Relaxed structures: P42/nmc ZrO2(101) on Pna21 ZnGeN2(100)

3 cells of ZrO2(101) on 2 of ZnGeN2(100), with [10-1] along [010]; the film is strained by +1.5% and −3.9% in the plane and +2.0% along its normal. The learned potential PET-MAD placed the film on the substrate, for up to three pairs of terminations. DFT then relaxed up to 6 Å on each side of the interface, with the rest of the substrate held and the rest of the film rigid, and the same atoms of each slab alone.

The interface (28 Ge, 56 N, 84 O, 28 Zn and 42 Zr atoms), relaxed in r2SCAN+rVV10:
238
Lattice="0 6.4198 0 -10.3639 0 0 0 0 53.76" pbc="T T F"
N -9.808 5.563 7.412
N -4.626 5.563 7.412
N -9.627 2.501 7.668
N -4.445 2.501 7.668
Zn -7.953 5.635 7.701
Zn -2.772 5.635 7.701
Ge -7.895 2.46 7.905
Ge -2.713 2.46 7.905
Zn -10.361 0.76 8.306
Zn -5.179 0.76 8.306
N -7.012 3.975 8.255
N -1.83 3.975 8.255
Ge -10.319 4.108 8.29
Ge -5.137 4.108 8.29
N -7.189 0.903 8.503
N -2.007 0.903 8.503
N -9.819 4.095 10.146
N -4.637 4.095 10.146
N -9.63 0.711 10.338
N -4.448 0.711 10.338
Ge -7.783 0.788 10.321
Ge -2.601 0.788 10.321
Zn -7.794 4.026 10.288
Zn -2.612 4.026 10.288
N -7.029 5.7 11.049
N -1.847 5.7 11.049
Zn -10.355 2.415 11.127
Zn -5.173 2.415 11.127
Ge -10.341 5.604 11.093
Ge -5.159 5.604 11.093
N -7.209 2.316 11.211
N -2.027 2.316 11.211
N -9.803 5.519 12.876
N -4.621 5.519 12.876
Ge -7.773 2.406 12.989
Ge -2.591 2.406 12.989
N -9.633 2.501 13.047
N -4.451 2.501 13.047
Zn -7.769 5.623 12.954
Zn -2.587 5.623 12.954
N -7.042 3.919 13.767
N -1.86 3.919 13.767
Ge -5.182 4.014 13.825
Ge 0 4.014 13.825
Zn -10.36 0.797 13.86
Zn -5.178 0.797 13.86
N -7.212 0.901 13.937
N -2.03 0.901 13.937
N -9.803 4.111 15.596
N -4.621 4.111 15.596
Ge -7.773 0.804 15.708
Ge -2.591 0.804 15.708
Zn -7.769 4.007 15.674
Zn -2.587 4.007 15.674
N -9.633 0.709 15.766
N -4.451 0.709 15.766
Ge -5.182 5.616 16.545
Ge 0 5.616 16.545
N -7.042 5.711 16.486
N -1.86 5.711 16.486
Zn -10.36 2.413 16.579
Zn -5.178 2.413 16.579
N -7.212 2.309 16.657
N -2.03 2.309 16.657
N -9.803 5.519 18.316
N -4.621 5.519 18.316
Ge -7.773 2.406 18.428
Ge -2.591 2.406 18.428
Zn -7.769 5.623 18.393
Zn -2.587 5.623 18.393
N -9.633 2.501 18.486
N -4.451 2.501 18.486
N -7.042 3.919 19.206
N -1.86 3.919 19.206
Zn -10.36 0.797 19.299
Zn -5.178 0.797 19.299
Ge -5.182 4.014 19.264
Ge 0 4.014 19.264
N -7.212 0.901 19.376
N -2.03 0.901 19.376
N -9.8 4.082 21.042
N -4.609 4.126 21.012
Zn -7.756 3.997 21.143
Zn -2.574 4.013 21.13
N -9.633 0.678 21.201
Ge -7.771 0.804 21.152
N -4.441 0.762 21.173
Ge -2.577 0.823 21.167
N -7.051 5.716 21.927
Ge -5.194 5.656 21.879
Zn -5.182 2.448 21.998
Zn -0.001 2.377 21.992
Ge -10.356 5.586 21.976
N -1.849 5.72 21.952
N -7.206 2.291 22.122
N -2.041 2.322 22.148
N -4.592 5.583 23.597
N -9.787 5.479 23.784
N -9.61 2.342 23.901
Ge -7.718 2.352 23.942
Zn -2.581 5.583 23.904
Ge -2.608 2.457 23.959
N -4.46 2.626 23.96
Zn -7.779 5.696 23.951
Zn -0.267 0.718 24.509
Zn -5.145 0.856 24.454
Ge -5.313 4.168 24.532
Ge -10.328 3.89 24.607
N -7.121 3.951 24.612
N -1.781 3.92 24.7
N -7.058 0.908 24.924
N -2.206 0.914 24.909
O -4.816 4.926 26.076
O -9.865 3.556 26.341
O -1.012 5.817 26.716
O -8.353 5.8 26.756
Zr -2.685 0.705 27.031
O -6.442 2.79 27.041
O -2.951 2.802 26.969
Zr -6.705 0.689 27.065
O -4.686 0.998 27.195
Zr -4.689 3.61 27.541
Zr -8.092 3.883 27.503
Zr -1.307 3.877 27.471
Zr -9.873 0.314 27.806
O -1.018 1.684 27.942
O -8.386 1.683 27.958
O -2.995 5.117 28.238
O -6.411 5.112 28.299
O -9.894 4.849 28.587
O -4.688 3.495 29.591
O -8.048 3.583 29.624
O -1.385 3.579 29.601
O -6.407 0.922 29.715
O -2.99 0.894 29.726
O -9.886 0.743 29.924
Zr -2.978 4.871 30.325
Zr -6.422 4.854 30.354
Zr -8.096 1.711 30.5
Zr -1.31 1.72 30.503
Zr -4.698 1.63 30.591
Zr -9.881 4.846 30.619
O -4.702 5.79 31.021
O -8.108 5.769 31.082
O -1.294 5.758 31.082
O -9.892 2.955 31.409
O -6.408 2.966 31.431
O -2.991 2.969 31.431
O -8.157 1.438 32.599
O -4.702 1.438 32.599
O -1.248 1.438 32.599
O -9.884 5.1 32.915
O -6.43 5.1 32.915
O -2.975 5.1 32.915
Zr -9.884 2.744 33.501
Zr -6.429 2.744 33.501
Zr -2.974 2.744 33.501
Zr -8.157 5.988 33.536
Zr -4.702 5.988 33.536
Zr -1.248 5.988 33.536
O -8.156 3.632 34.123
O -4.702 3.632 34.123
O -1.247 3.632 34.123
O -9.885 0.873 34.438
O -6.43 0.873 34.438
O -2.975 0.873 34.438
O -8.157 5.781 35.617
O -4.702 5.781 35.617
O -1.248 5.781 35.617
O -9.884 3.024 35.933
O -6.43 3.024 35.933
O -2.975 3.024 35.933
Zr -9.884 0.668 36.519
Zr -6.429 0.668 36.519
Zr -2.974 0.668 36.519
Zr -8.157 3.912 36.553
Zr -4.702 3.912 36.553
Zr -1.248 3.912 36.553
O -8.156 1.555 37.14
O -4.702 1.555 37.14
O -1.247 1.555 37.14
O -9.885 5.217 37.455
O -6.43 5.217 37.455
O -2.975 5.217 37.455
O -8.157 3.705 38.635
O -4.702 3.705 38.635
O -1.248 3.705 38.635
O -9.884 0.948 38.95
O -6.43 0.948 38.95
O -2.975 0.948 38.95
Zr -9.884 5.012 39.537
Zr -6.429 5.012 39.537
Zr -2.974 5.012 39.537
Zr -8.157 1.835 39.571
Zr -4.702 1.835 39.571
Zr -1.248 1.835 39.571
O -8.156 5.899 40.158
O -4.702 5.899 40.158
O -1.247 5.899 40.158
O -9.885 3.141 40.473
O -6.43 3.141 40.473
O -2.975 3.141 40.473
O -8.156 1.623 41.642
O -4.702 1.623 41.642
O -1.247 1.623 41.642
O -9.882 5.24 41.931
O -6.428 5.24 41.931
O -2.973 5.24 41.931
Zr -8.155 6.152 42.511
Zr -4.701 6.152 42.511
Zr -1.246 6.152 42.511
Zr -9.883 2.855 42.581
Zr -6.428 2.855 42.581
Zr -2.973 2.855 42.581
O -8.155 3.776 43.201
O -4.7 3.776 43.201
O -1.246 3.776 43.201
O -9.88 0.971 43.437
O -6.426 0.971 43.437
O -2.971 0.971 43.437
O -8.154 5.904 44.566
O -4.7 5.904 44.566
O -1.245 5.904 44.566
O -9.882 3.031 44.915
O -6.428 3.031 44.915
O -2.973 3.031 44.915
Zr -8.156 4.09 45.442
Zr -4.702 4.09 45.442
Zr -1.247 4.09 45.442
Zr -9.881 0.713 45.557
Zr -6.426 0.713 45.557
Zr -2.972 0.713 45.557
O -8.152 1.522 46.295
O -4.698 1.522 46.295
O -1.243 1.522 46.295
O -9.88 5.153 46.37
O -6.426 5.153 46.37
O -2.971 5.153 46.37

The strained slab of P42/nmc ZrO2(101) alone (84 O and 42 Zr atoms), relaxed in r2SCAN+rVV10:
126
Lattice="0 6.4198 0 -10.3639 0 0 0 0 33.6" pbc="T T F"
O -9.887 3.071 7.044
O -6.433 3.071 7.044
O -2.978 3.071 7.044
O -8.16 5.857 6.972
O -4.705 5.857 6.972
O -1.25 5.857 6.972
Zr -8.16 3.886 7.778
Zr -4.705 3.886 7.778
Zr -1.251 3.886 7.778
Zr -9.888 0.516 7.891
Zr -6.433 0.516 7.891
Zr -2.979 0.516 7.891
O -8.16 1.571 8.42
O -4.706 1.571 8.42
O -1.251 1.571 8.42
O -9.887 5.103 8.757
O -6.433 5.103 8.757
O -2.978 5.103 8.757
O -8.16 3.625 9.899
O -4.705 3.625 9.899
O -1.251 3.625 9.899
O -9.888 0.809 10.124
O -6.433 0.809 10.124
O -2.978 0.809 10.124
Zr -8.16 1.734 10.755
Zr -4.706 1.734 10.755
Zr -1.251 1.734 10.755
Zr -9.888 4.862 10.816
Zr -6.433 4.862 10.816
Zr -2.979 4.862 10.816
O -8.16 5.778 11.402
O -4.706 5.778 11.402
O -1.251 5.778 11.402
O -9.888 2.962 11.688
O -6.433 2.962 11.688
O -2.978 2.962 11.688
O -8.16 1.446 12.864
O -4.706 1.446 12.864
O -1.251 1.446 12.864
O -9.888 5.108 13.179
O -6.433 5.108 13.179
O -2.979 5.108 13.179
Zr -9.887 2.752 13.766
Zr -6.433 2.752 13.766
Zr -2.978 2.752 13.766
Zr -8.161 5.996 13.8
Zr -4.706 5.996 13.8
Zr -1.251 5.996 13.8
O -8.16 3.64 14.387
O -4.705 3.64 14.387
O -1.251 3.64 14.387
O -9.888 0.881 14.702
O -6.434 0.881 14.702
O -2.979 0.881 14.702
O -8.16 5.79 15.882
O -4.706 5.79 15.882
O -1.251 5.79 15.882
O -9.888 3.032 16.197
O -6.433 3.032 16.197
O -2.979 3.032 16.197
Zr -9.887 0.676 16.784
Zr -6.433 0.676 16.784
Zr -2.978 0.676 16.784
Zr -8.161 3.92 16.818
Zr -4.706 3.92 16.818
Zr -1.251 3.92 16.818
O -8.16 1.564 17.405
O -4.705 1.564 17.405
O -1.251 1.564 17.405
O -9.888 5.225 17.72
O -6.434 5.225 17.72
O -2.979 5.225 17.72
O -8.16 3.714 18.899
O -4.706 3.714 18.899
O -1.251 3.714 18.899
O -9.888 0.956 19.215
O -6.433 0.956 19.215
O -2.979 0.956 19.215
Zr -8.161 1.844 19.836
Zr -4.706 1.844 19.836
Zr -1.251 1.844 19.836
Zr -9.887 5.02 19.801
Zr -6.433 5.02 19.801
Zr -2.978 5.02 19.801
O -8.16 5.907 20.422
O -4.705 5.907 20.422
O -1.251 5.907 20.422
O -9.888 3.149 20.737
O -6.434 3.149 20.737
O -2.979 3.149 20.737
O -8.16 1.632 21.907
O -4.705 1.632 21.907
O -1.251 1.632 21.907
O -9.886 5.248 22.195
O -6.431 5.248 22.195
O -2.976 5.248 22.195
Zr -9.886 2.863 22.845
Zr -6.431 2.863 22.845
Zr -2.977 2.863 22.845
Zr -8.159 6.16 22.776
Zr -4.704 6.16 22.776
Zr -1.25 6.16 22.776
O -8.159 3.784 23.465
O -4.704 3.784 23.465
O -1.249 3.784 23.465
O -9.884 0.979 23.701
O -6.43 0.979 23.701
O -2.975 0.979 23.701
O -8.158 5.912 24.831
O -4.703 5.912 24.831
O -1.248 5.912 24.831
O -9.886 3.039 25.18
O -6.431 3.039 25.18
O -2.977 3.039 25.18
Zr -8.16 4.098 25.707
Zr -4.705 4.098 25.707
Zr -1.251 4.098 25.707
Zr -9.884 0.721 25.821
Zr -6.43 0.721 25.821
Zr -2.975 0.721 25.821
O -8.156 1.53 26.559
O -4.702 1.53 26.559
O -1.247 1.53 26.559
O -9.884 5.161 26.635
O -6.429 5.161 26.635
O -2.974 5.161 26.635
